Relaxed structures: Fm-3m CaS(100) on P63mc BeO(11-20)

5 cells of CaS(100) on 4 of BeO(11-20), with [031] along [0001]; the film is strained by +3.6% and −2.8% in the plane and +0.1% along its normal. The learned potential PET-MAD placed the film on the substrate, for up to three pairs of terminations. DFT then relaxed up to 6 Å on each side of the interface, with the rest of the substrate held and the rest of the film rigid, and the same atoms of each slab alone.

The interface (96 Be, 35 Ca, 96 O and 35 S atoms), relaxed in r2SCAN+rVV10:
262
Lattice="8.7324 0 0 0 9.3139 0 0 0 48" pbc="T T F"
O 2.756 0.756 6.861
O 7.123 0.756 6.861
O 0.573 3.904 6.862
O 4.939 3.904 6.862
O 2.756 5.413 6.861
O 7.123 5.413 6.861
O 0.573 8.561 6.862
O 4.939 8.561 6.862
Be 4.259 0.61 7.042
Be 8.625 0.61 7.042
Be 2.075 4.052 7.042
Be 6.441 4.052 7.042
Be 4.259 5.266 7.042
Be 8.625 5.266 7.042
Be 2.075 8.709 7.042
Be 6.441 8.709 7.042
Be 2.186 1.57 8.125
Be 6.552 1.57 8.125
Be 0.002 3.09 8.125
Be 4.368 3.09 8.125
Be 2.186 6.227 8.125
Be 6.552 6.227 8.125
Be 0.002 7.746 8.125
Be 4.368 7.746 8.125
O 0.538 1.551 8.157
O 4.904 1.551 8.157
O 2.72 3.109 8.156
O 7.087 3.109 8.156
O 0.538 6.208 8.157
O 4.904 6.208 8.157
O 2.72 7.766 8.156
O 7.087 7.766 8.156
O 2.716 0.781 9.514
Be 4.362 0.772 9.53
O 7.082 0.781 9.514
Be 8.728 0.772 9.53
O 0.533 3.877 9.515
Be 2.179 3.886 9.531
O 4.899 3.877 9.515
Be 6.545 3.886 9.531
O 2.716 5.438 9.514
Be 4.362 5.429 9.53
O 7.082 5.438 9.514
Be 8.728 5.429 9.53
O 0.533 8.534 9.515
Be 2.179 8.543 9.531
O 4.899 8.534 9.515
Be 6.545 8.543 9.531
O 0.533 1.552 10.852
Be 2.183 1.552 10.852
O 4.899 1.552 10.852
Be 6.549 1.552 10.852
Be 0 3.105 10.852
O 2.716 3.105 10.852
Be 4.366 3.105 10.852
O 7.082 3.105 10.852
O 0.533 6.209 10.852
Be 2.183 6.209 10.852
O 4.899 6.209 10.852
Be 6.549 6.209 10.852
Be 0 7.762 10.852
O 2.716 7.762 10.852
Be 4.366 7.762 10.852
O 7.082 7.762 10.852
Be 0 0.776 12.196
O 2.716 0.776 12.196
Be 4.366 0.776 12.196
O 7.082 0.776 12.196
O 0.533 3.881 12.196
Be 2.183 3.881 12.196
O 4.899 3.881 12.196
Be 6.549 3.881 12.196
Be 0 5.433 12.196
O 2.716 5.433 12.196
Be 4.366 5.433 12.196
O 7.082 5.433 12.196
O 0.533 8.538 12.196
Be 2.183 8.538 12.196
O 4.899 8.538 12.196
Be 6.549 8.538 12.196
O 0.533 1.552 13.541
Be 2.183 1.552 13.541
O 4.899 1.552 13.541
Be 6.549 1.552 13.541
Be 0 3.105 13.541
O 2.716 3.105 13.541
Be 4.366 3.105 13.541
O 7.082 3.105 13.541
O 0.533 6.209 13.541
Be 2.183 6.209 13.541
O 4.899 6.209 13.541
Be 6.549 6.209 13.541
Be 0 7.762 13.541
O 2.716 7.762 13.541
Be 4.366 7.762 13.541
O 7.082 7.762 13.541
Be 0 0.776 14.885
O 2.716 0.776 14.885
Be 4.366 0.776 14.885
O 7.082 0.776 14.885
O 0.533 3.881 14.885
Be 2.183 3.881 14.885
O 4.899 3.881 14.885
Be 6.549 3.881 14.885
Be 0 5.433 14.885
O 2.716 5.433 14.885
Be 4.366 5.433 14.885
O 7.082 5.433 14.885
O 0.533 8.538 14.885
Be 2.183 8.538 14.885
O 4.899 8.538 14.885
Be 6.549 8.538 14.885
O 0.533 1.552 16.229
Be 2.183 1.552 16.229
O 4.899 1.552 16.229
Be 6.549 1.552 16.229
Be 0 3.105 16.229
O 2.716 3.105 16.229
Be 4.366 3.105 16.229
O 7.082 3.105 16.229
O 0.533 6.209 16.229
Be 2.183 6.209 16.229
O 4.899 6.209 16.229
Be 6.549 6.209 16.229
Be 0 7.762 16.229
O 2.716 7.762 16.229
Be 4.366 7.762 16.229
O 7.082 7.762 16.229
O 2.715 0.77 17.549
Be 4.365 0.782 17.553
O 7.082 0.78 17.571
Be 8.726 0.778 17.567
O 0.524 3.876 17.599
Be 2.172 3.88 17.578
O 4.901 3.891 17.576
Be 6.554 3.89 17.594
O 2.719 5.426 17.572
Be 4.374 5.437 17.584
O 7.082 5.439 17.604
Be 8.728 5.424 17.594
O 0.532 8.532 17.568
Be 2.179 8.53 17.556
O 4.907 8.542 17.553
Be 6.556 8.534 17.574
Be 2.166 1.558 18.849
O 0.521 1.549 18.902
O 4.888 1.577 18.869
Be 6.536 1.577 18.887
O 2.698 3.112 18.921
Be 4.355 3.129 18.9
Be 2.186 6.189 18.898
O 4.907 6.21 18.939
Be 0.003 7.732 18.89
O 2.726 7.743 18.873
Be 4.378 7.758 18.857
O 7.095 7.761 18.921
O 7.067 3.132 18.961
Be 8.714 3.107 18.972
O 0.535 6.175 18.954
Be 6.562 6.21 18.98
O 2.703 0.75 20.183
Be 4.347 0.783 20.22
O 7.065 0.797 20.247
O 0.555 8.508 20.23
Be 2.19 8.539 20.229
O 4.934 8.579 20.193
Be 8.705 0.741 20.258
Be 2.132 3.875 20.339
O 4.884 3.918 20.31
O 2.731 5.41 20.291
Be 6.583 8.562 20.289
O 0.495 3.842 20.391
Be 6.551 3.919 20.384
Be 8.727 5.382 20.389
Be 4.397 5.457 20.355
O 7.091 5.465 20.408
Be 1.993 1.646 21.248
Be 4.291 7.664 21.253
Be 6.369 1.689 21.366
Be 4.186 2.958 21.368
Be 2.138 6.383 21.37
Be 8.698 7.619 21.398
O 0.524 1.453 21.54
O 4.863 1.604 21.456
O 2.807 7.748 21.466
O 2.675 2.972 21.558
O 4.956 6.355 21.622
O 7.202 7.862 21.599
O 7.025 3.049 21.68
O 0.636 6.228 21.655
Be 6.524 6.421 21.748
Be 8.604 2.873 21.753
S 0.118 2.812 24.12
Ca 6.19 3.505 24.116
S 3.552 4.516 24.146
Ca 0.892 5.522 24.142
S 6.957 6.226 24.06
Ca 7.847 9.105 24.142
S 5.296 0.686 24.238
Ca 2.699 1.774 24.225
Ca 4.328 7.219 24.187
S 1.705 8.3 24.237
Ca 5.268 0.763 26.998
S 2.643 1.729 26.997
Ca 0.026 2.666 26.968
S 6.142 3.561 26.971
Ca 3.52 4.508 26.969
S 0.889 5.45 26.98
Ca 6.997 6.342 26.963
S 4.386 7.28 26.99
Ca 1.757 8.241 26.994
S 7.875 9.156 26.971
S 5.26 0.778 29.814
Ca 2.64 1.71 29.814
S 0.02 2.641 29.814
Ca 6.133 3.572 29.814
S 3.513 4.504 29.814
Ca 0.894 5.435 29.814
S 7.006 6.367 29.814
Ca 4.387 7.298 29.814
S 1.767 8.229 29.814
Ca 7.88 9.161 29.814
Ca 5.26 0.778 32.659
S 2.64 1.71 32.659
Ca 0.02 2.641 32.659
S 6.133 3.572 32.659
Ca 3.513 4.504 32.659
S 0.894 5.435 32.659
Ca 7.006 6.367 32.659
S 4.387 7.298 32.659
Ca 1.767 8.229 32.659
S 7.88 9.161 32.659
S 5.26 0.778 35.505
Ca 2.64 1.71 35.505
S 0.02 2.641 35.505
Ca 6.133 3.572 35.505
S 3.513 4.504 35.505
Ca 0.894 5.435 35.505
S 7.006 6.367 35.505
Ca 4.387 7.298 35.505
S 1.767 8.229 35.505
Ca 7.88 9.161 35.505
S 2.641 1.708 38.324
S 6.134 3.571 38.324
S 0.894 5.434 38.324
S 4.387 7.297 38.324
S 7.88 9.159 38.324
Ca 5.262 0.779 38.359
Ca 0.023 2.642 38.359
Ca 3.516 4.505 38.359
Ca 7.009 6.367 38.359
Ca 1.769 8.23 38.359
Ca 2.644 1.706 41.112
Ca 6.137 3.569 41.112
Ca 0.898 5.432 41.112
Ca 4.391 7.294 41.112
Ca 7.883 9.157 41.112
S 5.264 0.776 41.197
S 0.024 2.638 41.197
S 3.517 4.501 41.197
S 7.01 6.364 41.197
S 1.771 8.227 41.197

The strained slab of Fm-3m CaS(100) alone (35 Ca and 35 S atoms), relaxed in r2SCAN+rVV10:
70
Lattice="8.7324 0 0 0 9.3139 0 0 0 30.24" pbc="T T F"
S 5.221 0.793 6.583
S 8.715 2.656 6.582
S 3.475 4.518 6.583
S 6.968 6.381 6.583
S 1.728 8.244 6.583
Ca 2.602 1.722 6.67
Ca 6.095 3.586 6.669
Ca 0.855 5.447 6.67
Ca 4.348 7.312 6.669
Ca 7.841 9.174 6.67
Ca 5.219 0.793 9.422
Ca 8.713 2.658 9.421
Ca 3.473 4.517 9.42
Ca 6.966 6.381 9.421
Ca 1.726 8.243 9.421
S 2.598 1.726 9.454
S 6.093 3.589 9.453
S 0.854 5.451 9.455
S 4.346 7.314 9.453
S 7.839 9.176 9.454
S 5.219 0.796 12.275
Ca 2.599 1.727 12.275
S 8.712 2.659 12.275
Ca 6.092 3.59 12.275
S 3.473 4.521 12.275
Ca 0.853 5.453 12.275
S 6.965 6.384 12.275
Ca 4.346 7.316 12.275
S 1.726 8.247 12.275
Ca 7.839 9.178 12.275
Ca 5.219 0.796 15.121
S 2.599 1.727 15.121
Ca 8.712 2.659 15.121
S 6.092 3.59 15.121
Ca 3.473 4.521 15.121
S 0.853 5.453 15.121
Ca 6.965 6.384 15.121
S 4.346 7.316 15.121
Ca 1.726 8.247 15.121
S 7.839 9.178 15.121
S 5.219 0.796 17.967
Ca 2.599 1.727 17.967
S 8.712 2.659 17.967
Ca 6.092 3.59 17.967
S 3.473 4.521 17.967
Ca 0.853 5.453 17.967
S 6.965 6.384 17.967
Ca 4.346 7.316 17.967
S 1.726 8.247 17.967
Ca 7.839 9.178 17.967
Ca 5.221 0.797 20.821
S 2.6 1.726 20.786
Ca 8.714 2.659 20.821
S 6.093 3.588 20.786
Ca 3.475 4.522 20.821
S 0.853 5.451 20.786
Ca 6.968 6.385 20.821
S 4.346 7.314 20.786
Ca 1.728 8.248 20.821
S 7.839 9.177 20.786
Ca 2.603 1.724 23.573
Ca 6.096 3.587 23.573
Ca 0.857 5.449 23.573
Ca 4.35 7.312 23.573
Ca 7.843 9.175 23.573
S 5.223 0.793 23.658
S 8.716 2.656 23.658
S 3.476 4.519 23.658
S 6.969 6.382 23.658
S 1.73 8.244 23.658
